Relaxed structures from a DFT study of O2 adsorbed on Al-terminated RuAl(100)

They can include metastable forms and reference structures, such as a clean host or a free molecule. Learned potentials proposed many of the starting structures, and made any amorphous part.

A slab (Al48O2Ru36), relaxed in rev-vdW-DF2 with the first 48 atoms held:
86
Lattice="10.7907 0 0 -4.1503 9.9606 0 0 0 25" pbc="T T F"
Al 0 0 6
Al 4.15 0.83 6
Al 8.3 1.66 6
Al 1.66 2.49 6
Al 5.81 3.32 6
Al -0.83 4.15 6
Al 3.32 4.98 6
Al 7.471 5.81 6
Al 0.83 6.64 6
Al 4.98 7.471 6
Al -1.66 8.3 6
Al 2.49 9.131 6
Ru 2.075 0.415 7.496
Ru 6.225 1.245 7.496
Ru -0.415 2.075 7.496
Ru 3.735 2.905 7.496
Ru 7.886 3.735 7.496
Ru 1.245 4.565 7.496
Ru 5.395 5.395 7.496
Ru -1.245 6.225 7.496
Ru 2.905 7.056 7.496
Ru 7.055 7.886 7.496
Ru 0.415 8.716 7.496
Ru 4.565 9.546 7.496
Al 0 0 8.993
Al 4.15 0.83 8.993
Al 8.3 1.66 8.993
Al 1.66 2.49 8.993
Al 5.81 3.32 8.993
Al -0.83 4.15 8.993
Al 3.32 4.98 8.993
Al 7.471 5.81 8.993
Al 0.83 6.64 8.993
Al 4.98 7.471 8.993
Al -1.66 8.3 8.993
Al 2.49 9.131 8.993
Ru 2.075 0.415 10.489
Ru 6.225 1.245 10.489
Ru -0.415 2.075 10.489
Ru 3.735 2.905 10.489
Ru 7.886 3.735 10.489
Ru 1.245 4.565 10.489
Ru 5.395 5.395 10.489
Ru -1.245 6.225 10.489
Ru 2.905 7.056 10.489
Ru 7.055 7.886 10.489
Ru 0.415 8.716 10.489
Ru 4.565 9.546 10.489
Al 0.002 0.003 11.978
Al 4.153 0.811 11.968
Al 8.313 1.663 11.979
Al 1.647 2.472 11.974
Al 5.829 3.324 11.968
Al -0.847 4.146 11.969
Al 3.332 5 11.973
Al 7.458 5.807 11.979
Al 0.828 6.657 11.969
Al 4.978 7.467 11.978
Al -1.662 8.313 11.979
Al 2.492 9.118 11.979
Ru 3.728 2.91 13.441
Ru 1.253 4.56 13.446
Ru 6.234 1.239 13.533
Ru 7.886 3.735 13.542
Ru -1.254 6.231 13.531
Ru 7.052 7.888 13.535
Ru 0.415 8.715 13.543
Ru 4.568 9.543 13.535
Ru 2.073 0.448 13.56
Ru -0.383 2.086 13.56
Ru 5.363 5.385 13.559
Ru 2.907 7.022 13.561
Al 0.005 0.007 14.814
Al 4.146 0.871 14.788
Al 8.32 1.667 14.8
Al 5.771 3.309 14.788
Al -0.792 4.162 14.788
Al 7.451 5.803 14.799
Al 0.833 6.6 14.788
Al 4.976 7.463 14.814
Al -1.661 8.32 14.8
Al 2.491 9.111 14.8
Al 1.71 2.561 14.984
Al 3.272 4.908 14.983
O 2.101 3.101 16.661
O 2.911 4.348 16.66

A slab (Al48O2Ru36), relaxed in rev-vdW-DF2 with the first 48 atoms held:
86
Lattice="10.7907 0 0 -4.1503 9.9606 0 0 0 25" pbc="T T F"
Al 0 0 6
Al 4.15 0.83 6
Al 8.3 1.66 6
Al 1.66 2.49 6
Al 5.81 3.32 6
Al -0.83 4.15 6
Al 3.32 4.98 6
Al 7.471 5.81 6
Al 0.83 6.64 6
Al 4.98 7.471 6
Al -1.66 8.3 6
Al 2.49 9.131 6
Ru 2.075 0.415 7.496
Ru 6.225 1.245 7.496
Ru -0.415 2.075 7.496
Ru 3.735 2.905 7.496
Ru 7.886 3.735 7.496
Ru 1.245 4.565 7.496
Ru 5.395 5.395 7.496
Ru -1.245 6.225 7.496
Ru 2.905 7.056 7.496
Ru 7.055 7.886 7.496
Ru 0.415 8.716 7.496
Ru 4.565 9.546 7.496
Al 0 0 8.993
Al 4.15 0.83 8.993
Al 8.3 1.66 8.993
Al 1.66 2.49 8.993
Al 5.81 3.32 8.993
Al -0.83 4.15 8.993
Al 3.32 4.98 8.993
Al 7.471 5.81 8.993
Al 0.83 6.64 8.993
Al 4.98 7.471 8.993
Al -1.66 8.3 8.993
Al 2.49 9.131 8.993
Ru 2.075 0.415 10.489
Ru 6.225 1.245 10.489
Ru -0.415 2.075 10.489
Ru 3.735 2.905 10.489
Ru 7.886 3.735 10.489
Ru 1.245 4.565 10.489
Ru 5.395 5.395 10.489
Ru -1.245 6.225 10.489
Ru 2.905 7.056 10.489
Ru 7.055 7.886 10.489
Ru 0.415 8.716 10.489
Ru 4.565 9.546 10.489
Al 4.162 0.833 11.98
Al 8.289 1.642 11.974
Al 1.677 2.494 11.97
Al 5.793 3.316 11.97
Al -0.819 4.168 11.975
Al 3.308 4.978 11.98
Al 7.468 5.827 11.97
Al 0.828 6.637 11.978
Al 4.978 7.482 11.98
Al -1.658 8.289 11.98
Al 2.492 9.134 11.978
Al 6.643 9.943 11.97
Ru -0.423 2.08 13.446
Ru 7.893 3.729 13.445
Ru 2.084 0.409 13.532
Ru 3.735 2.905 13.543
Ru 5.386 5.401 13.532
Ru 2.901 7.058 13.536
Ru 7.055 7.885 13.543
Ru 0.419 8.713 13.536
Ru 6.257 1.255 13.559
Ru 1.213 4.555 13.559
Ru -1.243 6.192 13.56
Ru 4.562 9.579 13.559
Al -0.005 0.04 14.788
Al 4.169 0.837 14.798
Al 1.621 2.478 14.788
Al 5.849 3.331 14.788
Al 3.301 4.973 14.798
Al 7.475 5.769 14.788
Al 0.824 6.632 14.814
Al 4.98 7.491 14.798
Al -1.659 8.28 14.798
Al 2.495 9.139 14.814
Al 8.35 1.733 14.984
Al -0.878 4.078 14.984
O 8.724 2.284 16.661
O -1.25 3.526 16.661
